Relaxed point defects in Ca3Ta2O8 (I41/a)

Each is one defect in a periodic cell, named by the atoms that it adds and removes. Nearby atoms may have rearranged, and its site needn't be the most stable one. Unless it was free, the lattice is the bulk crystal's, which may come from another functional.

One interstitial B atom (BCa12O32Ta8, charge +3), relaxed in r2SCAN:
53
Lattice="5.8342 -5.8342 5.0184 5.8342 5.8342 5.0184 -5.8342 -5.8342 5.0184" pbc="T T T"
O 0.44 -0.609 2.552
Ca 0 -2.916 3.909
Ca 1.485 0.611 4.029
O 2.245 -3.386 4.896
O -2.259 -2.449 4.9
O 5.518 -4.894 5.135
O 5.471 1.72 5.116
O -3.385 -5.138 5.202
O 3.382 -0.701 5.201
O -0.64 -4.372 5.756
O 0.638 -1.46 5.754
B 5.832 2.916 5.919
Ca 1.47 -5.313 5.979
Ta -2.355 -3.785 6.234
Ca 5.834 -2.917 6.187
Ta 2.352 -2.051 6.232
Ta 4.88 -6.386 6.305
Ta 6.786 0.55 6.305
Ca -3.508 -7.213 6.507
Ca 3.504 1.374 6.51
O 6.999 2.488 6.772
O 4.665 3.344 6.769
O 3.57 -5.579 7.415
O 7.542 -3.34 7.425
O 4.124 -2.496 7.424
O 8.098 -0.258 7.413
O 0.367 -6.569 7.468
O 1.915 -3.49 7.554
O -1.915 -2.346 7.556
O 5.392 0.604 7.568
O -2.252 -5.372 7.739
O 2.251 -0.465 7.738
O -1.686 -8.177 8.021
Ca -0.001 -2.923 8.282
Ca 2.215 -7.121 8.612
Ca 9.454 1.286 8.618
Ta -1.102 -6.565 8.662
Ta 1.1 0.727 8.662
Ta 3.574 -3.854 8.832
Ta 8.094 -1.982 8.833
Ca 4.348 -0.615 9.048
O 5.185 -4.552 9.494
O 6.484 -1.282 9.497
O 2.463 -5.091 9.9
O 9.203 -0.744 9.9
O 8.033 -3.356 10.109
O 3.641 -2.482 10.112
O 0.361 -1.723 10.132
O 0.314 -6.776 10.151
Ca 4.361 -6.357 10.997
Ca 5.834 -2.918 11.228
O 5.463 -5.106 12.487
O 7.517 -3.495 13.039

One interstitial B atom (BCa12O32Ta8, charge +1), loosely relaxed in r2SCAN:
53
Lattice="5.8342 -5.8342 5.0184 5.8342 5.8342 5.0184 -5.8342 -5.8342 5.0184" pbc="T T T"
O -1.907 -2.318 2.078
O 0.409 -0.816 2.513
Ca -0.003 -2.939 3.777
Ca 1.489 0.538 3.969
O 2.123 -3.38 4.946
O -2.137 -2.473 4.931
O 5.383 1.127 4.875
O 2.985 2.661 5.039
O 5.347 -4.658 5.089
O -3.401 -4.976 5.19
O 3.348 -0.743 5.211
O -0.632 -4.594 5.535
O 0.656 -1.283 5.538
B 3.926 3.407 5.737
Ta 4.962 -6.379 6.126
Ca 1.529 -5.24 6.105
Ta -2.215 -3.863 6.233
Ta 6.744 0.669 6.187
Ca 5.866 -2.936 6.333
Ta 2.238 -2.015 6.256
Ca -3.493 -7.266 6.495
Ca 3.427 1.107 6.649
O 7.389 2.272 6.919
O 8.036 -0.457 7.243
O 3.659 -5.383 7.317
O 4.041 -2.461 7.408
O 0.412 -6.62 7.453
O 7.651 -3.411 7.524
O -1.729 -2.383 7.529
O 1.741 -3.383 7.629
O 5.399 0.638 7.558
O -2.191 -5.393 7.706
O 2.173 -0.472 7.714
O -1.67 -8.109 8.056
Ca 9.246 1.46 8.475
Ca 2.288 -7.298 8.567
Ta 8.155 -1.83 8.604
Ta 3.578 -3.9 8.749
Ta 0.938 0.664 8.72
Ta -0.971 -6.507 8.752
Ca -0.03 -2.833 8.826
Ca 4.427 -0.641 9.088
O 6.502 -1.615 9.437
O 5.229 -4.511 9.46
O 2.47 -5.128 9.813
O 9.03 -0.492 9.791
O 0.626 -1.028 9.876
O 0.435 -7.016 10.127
O 3.641 -2.501 10.081
Ca 4.379 -6.381 10.952
Ca 5.693 -2.936 11.35
O 5.329 -5.105 12.493
O 7.434 -3.584 12.957

One interstitial B atom (BCa12O32Ta8, charge -1), loosely relaxed in r2SCAN:
53
Lattice="5.8342 -5.8342 5.0184 5.8342 5.8342 5.0184 -5.8342 -5.8342 5.0184" pbc="T T T"
O 0.437 -1.068 2.55
Ca 0.089 -3.024 3.855
Ca 1.389 0.362 3.998
O -2.095 -2.501 4.899
O 5.393 1.11 4.887
O 2.209 -3.391 4.992
O -3.253 -5.062 5.122
O 5.444 -4.617 5.071
O 3.348 -0.755 5.176
O -0.562 -4.561 5.585
O 0.642 -1.352 5.595
Ca 1.549 -5.304 6.063
Ta 5.096 -6.303 6.191
Ta -2.2 -3.887 6.234
Ta 2.284 -1.984 6.291
Ta 6.793 0.604 6.28
Ca 5.874 -2.911 6.353
Ca 3.457 1.479 6.4
Ca -3.39 -7.335 6.535
O 3.651 -7.798 6.829
O 7.553 2.186 6.992
O 3.734 -5.2 7.248
O 7.936 -0.582 7.282
O 7.664 -3.553 7.399
O 4.06 -2.406 7.428
O 0.46 -6.566 7.5
O -1.768 -2.442 7.544
O 5.35 0.828 7.546
O 2.271 -0.358 7.622
O -2.163 -5.439 7.681
O 1.741 -3.324 7.681
O 1.59 -9.335 8.059
O -1.603 -8.137 8.073
Ca 9.328 1.413 8.514
Ca 2.307 -7.256 8.595
Ta 1.028 0.675 8.701
Ta -0.943 -6.504 8.766
Ta 3.548 -3.891 8.758
Ta 8.125 -2.188 8.828
Ca -0.07 -2.806 8.889
Ca 4.412 -0.567 9.009
O 5.116 -4.648 9.486
O 6.522 -1.377 9.526
O 2.431 -5.119 9.81
O 9.086 -0.563 9.828
O 0.741 -1.006 9.902
O 7.674 -3.645 10.065
O 3.716 -2.466 10.06
O 0.442 -7.018 10.151
B 9.646 -1.899 10.406
Ca 4.326 -6.433 11.021
Ca 5.82 -2.947 11.239
O 5.391 -5.179 12.502

One interstitial B atom (BCa12O32Ta8, atomic moments summing to 0.7 μB), loosely relaxed in r2SCAN:
53
Lattice="5.8342 -5.8342 5.0184 5.8342 5.8342 5.0184 -5.8342 -5.8342 5.0184" pbc="T T T"
O 0.342 -0.787 2.529
Ca -0.01 -2.94 3.802
Ca 1.446 0.509 3.965
O 5.372 1.051 4.853
O 5.334 -4.508 4.991
O 2.114 -3.395 4.952
O -2.216 -2.438 5.025
O 3.35 -0.858 5.135
O -3.423 -4.954 5.2
O 3.032 2.862 5.212
O -0.661 -4.587 5.508
O 0.644 -1.278 5.517
Ca 1.529 -5.276 6.034
Ta 4.936 -6.246 6.117
Ta 6.783 0.582 6.161
B 3.917 3.506 6.168
Ta -2.239 -3.863 6.266
Ta 2.212 -2.024 6.269
Ca 5.895 -2.882 6.374
Ca -3.566 -7.271 6.481
Ca 3.542 0.992 6.471
O 7.32 2.238 6.896
O 8.082 -0.495 7.21
O 3.629 -5.288 7.311
O 0.438 -6.604 7.415
O 4.009 -2.452 7.394
O 4.082 2.918 7.391
O 5.448 0.341 7.461
O 7.666 -3.417 7.595
O -1.697 -2.417 7.591
O -2.201 -5.403 7.71
O 1.679 -3.352 7.661
O 2.184 -0.415 7.656
O -1.683 -8.093 7.935
Ca 9.257 1.514 8.423
Ca 2.376 -7.33 8.476
Ta -0.945 -6.541 8.705
Ta 3.551 -3.872 8.745
Ta 8.228 -1.815 8.679
Ta 0.916 0.725 8.676
Ca -0.067 -2.832 8.966
Ca 4.382 -0.596 9.11
O 5.222 -4.457 9.439
O 6.553 -1.516 9.482
O 9.136 -0.398 9.659
O 2.497 -5.158 9.799
O 0.597 -0.957 9.828
O 0.473 -7.069 10.041
O 3.599 -2.462 10.07
Ca 4.361 -6.383 10.964
Ca 5.708 -2.906 11.306
O 5.33 -5.084 12.425
O 7.329 -3.495 12.955

One interstitial B atom (BCa12O32Ta8, charge +2, atomic moments summing to 0.7 μB), loosely relaxed in r2SCAN:
53
Lattice="5.8342 -5.8342 5.0184 5.8342 5.8342 5.0184 -5.8342 -5.8342 5.0184" pbc="T T T"
O 0.496 -0.849 2.645
Ca 0.068 -2.977 3.779
Ca 1.518 0.548 4.042
O -2.111 -2.493 4.91
O 5.372 1.217 4.893
O 5.295 -4.654 5.034
O 2.196 -3.424 4.952
O 2.627 2.625 5.089
O -3.371 -5.058 5.191
O 3.395 -0.75 5.223
O -0.617 -4.614 5.509
O 0.678 -1.336 5.563
Ca 1.505 -5.243 6.107
Ta -2.197 -3.903 6.184
Ca 5.768 -2.889 6.179
Ta 6.763 0.723 6.169
Ta 2.27 -2.037 6.257
Ta 5.09 -6.146 6.357
Ca -3.466 -7.265 6.49
Ca 3.515 1.164 6.612
O 4.065 3.561 6.83
O 7.426 2.298 6.939
O 8.105 -0.38 7.308
O 0.423 -6.612 7.45
O 3.491 -5.509 7.38
O 7.537 -3.404 7.398
O 4.052 -2.489 7.419
O 1.746 -3.393 7.614
O -1.786 -2.459 7.565
O 5.446 0.648 7.558
O -2.194 -5.346 7.724
O 2.199 -0.479 7.715
O -1.637 -8.081 8.06
Ta 8.05 -1.916 8.434
Ca 9.286 1.504 8.412
Ca 2.301 -7.261 8.589
Ta -0.961 -6.462 8.744
Ta 0.962 0.635 8.712
Ta 3.633 -3.915 8.762
Ca 0.012 -2.791 8.784
Ca 4.402 -0.646 9.043
O 6.502 -1.514 9.387
O 5.245 -4.545 9.529
O 2.505 -5.116 9.853
O 0.541 -1.041 9.966
O 9.199 -0.978 9.985
O 0.474 -6.926 10.116
O 3.661 -2.514 10.072
B 9.174 -2.195 10.708
Ca 4.408 -6.39 10.942
Ca 5.74 -2.917 11.335
O 5.367 -5.134 12.485
O 7.457 -3.582 13.018
